Relaxed structures: R-3m Sb(0001) on Fm-3m YPo(100)

6 cells of Sb(0001) on 5 of YPo(100), with [1-210] along [011]; the film is strained by +3.0% and −0.9% in the plane and −1.4% along its normal. The learned potential PET-MAD placed the film on the substrate, for up to three pairs of terminations. DFT then relaxed up to 6 Å on each side of the interface, with the rest of the substrate held and the rest of the film rigid, and the same atoms of each slab alone.

The interface (Po20Sb48Y20), relaxed in r2SCAN+rVV10:
88
Lattice="4.4584 0 0 0 22.2917 0 0 0 40.32" pbc="T T F"
Po 0.074 0.021 7.169
Po 0.074 4.48 7.169
Po 0.074 8.938 7.169
Po 0.074 13.396 7.169
Po 0.074 17.855 7.169
Y 2.306 2.249 8.06
Y 2.306 6.707 8.06
Y 2.306 11.165 8.06
Y 2.306 15.624 8.06
Y 2.306 20.082 8.06
Y 0.079 0.018 10.309
Y 0.079 4.476 10.309
Y 0.079 8.935 10.309
Y 0.079 13.393 10.309
Y 0.079 17.852 10.309
Po 2.297 2.248 11.135
Po 2.297 6.706 11.135
Po 2.297 11.164 11.135
Po 2.297 15.623 11.135
Po 2.297 20.081 11.135
Po 0.099 0.028 13.763
Po 0.097 4.423 13.936
Po 0.074 8.915 13.892
Po 0.093 17.932 13.853
Y 2.326 6.697 14.274
Y 2.289 11.12 14.287
Po 0.066 13.418 14.286
Y 2.319 15.707 14.307
Y 2.33 2.186 14.479
Y 2.332 20.159 14.452
Y 0.132 0.049 16.938
Y 0.095 18.082 17.065
Y 0.087 4.352 17.187
Po 2.365 6.631 17.308
Po 1.979 10.997 17.344
Po 2.362 15.801 17.384
Po 2.331 2.197 17.614
Po 2.333 20.197 17.566
Y 0.059 13.478 17.706
Y 3.809 8.989 19.148
Sb 3.788 11.849 20.266
Sb 3.927 18.439 20.334
Sb 1.245 22.263 20.334
Sb 3.959 3.851 20.436
Sb 1.272 14.793 20.578
Sb 1.462 7.403 20.703
Sb 3.605 1.28 21.807
Sb 1.556 19.764 21.808
Sb 3.6 16.098 21.976
Sb 1.681 4.874 22.076
Sb 1.504 12.397 22.067
Sb 3.833 8.716 22.183
Sb 1.474 2.381 24.178
Sb 3.782 6.126 24.164
Sb 1.494 9.8 24.199
Sb 3.783 13.531 24.218
Sb 1.485 17.25 24.189
Sb 3.797 20.954 24.168
Sb 3.752 3.603 25.7
Sb 1.522 7.318 25.7
Sb 3.752 11.033 25.7
Sb 1.522 14.749 25.7
Sb 3.752 18.464 25.7
Sb 1.522 22.179 25.7
Sb 3.752 1.146 27.926
Sb 1.522 4.862 27.926
Sb 3.752 8.577 27.926
Sb 1.522 12.292 27.926
Sb 3.752 16.008 27.926
Sb 1.522 19.723 27.926
Sb 1.524 2.355 29.396
Sb 3.753 6.07 29.396
Sb 1.524 9.786 29.396
Sb 3.753 13.501 29.396
Sb 1.524 17.216 29.396
Sb 3.753 20.931 29.396
Sb 3.756 3.55 31.708
Sb 1.527 7.265 31.708
Sb 3.756 10.98 31.708
Sb 1.527 14.696 31.708
Sb 3.756 18.411 31.708
Sb 1.527 22.126 31.708
Sb 3.755 1.045 33.188
Sb 1.526 4.76 33.188
Sb 3.755 8.475 33.188
Sb 1.526 12.19 33.188
Sb 3.755 15.906 33.188
Sb 1.526 19.621 33.188

The strained slab of R-3m Sb(0001) alone (Sb48), relaxed in r2SCAN+rVV10:
48
Lattice="4.4584 0 0 0 22.2917 0 0 0 25.92" pbc="T T F"
Sb 3.766 3.712 6.555
Sb 1.537 7.429 6.554
Sb 3.766 11.142 6.554
Sb 1.537 14.858 6.552
Sb 3.766 18.572 6.554
Sb 1.537 22.288 6.554
Sb 3.766 1.219 8.066
Sb 1.537 4.936 8.066
Sb 3.766 8.649 8.065
Sb 1.537 12.366 8.066
Sb 3.766 16.079 8.066
Sb 1.537 19.796 8.065
Sb 1.536 2.402 10.346
Sb 3.765 6.118 10.347
Sb 1.536 9.832 10.346
Sb 3.765 13.548 10.347
Sb 1.536 17.263 10.346
Sb 3.765 20.979 10.346
Sb 3.765 3.62 11.843
Sb 1.536 7.335 11.843
Sb 3.765 11.05 11.843
Sb 1.536 14.765 11.843
Sb 3.765 18.481 11.843
Sb 1.536 22.196 11.843
Sb 3.765 1.163 14.069
Sb 1.536 4.878 14.069
Sb 3.765 8.594 14.069
Sb 1.536 12.309 14.069
Sb 3.765 16.024 14.069
Sb 1.536 19.74 14.069
Sb 1.538 2.372 15.539
Sb 3.767 6.087 15.539
Sb 1.538 9.802 15.539
Sb 3.767 13.518 15.539
Sb 1.538 17.233 15.539
Sb 3.767 20.948 15.539
Sb 3.77 3.567 17.851
Sb 1.541 7.282 17.851
Sb 3.77 10.997 17.851
Sb 1.541 14.712 17.851
Sb 3.77 18.428 17.851
Sb 1.541 22.143 17.851
Sb 3.769 1.061 19.332
Sb 1.54 4.777 19.332
Sb 3.769 8.492 19.332
Sb 1.54 12.207 19.332
Sb 3.769 15.923 19.332
Sb 1.54 19.638 19.332
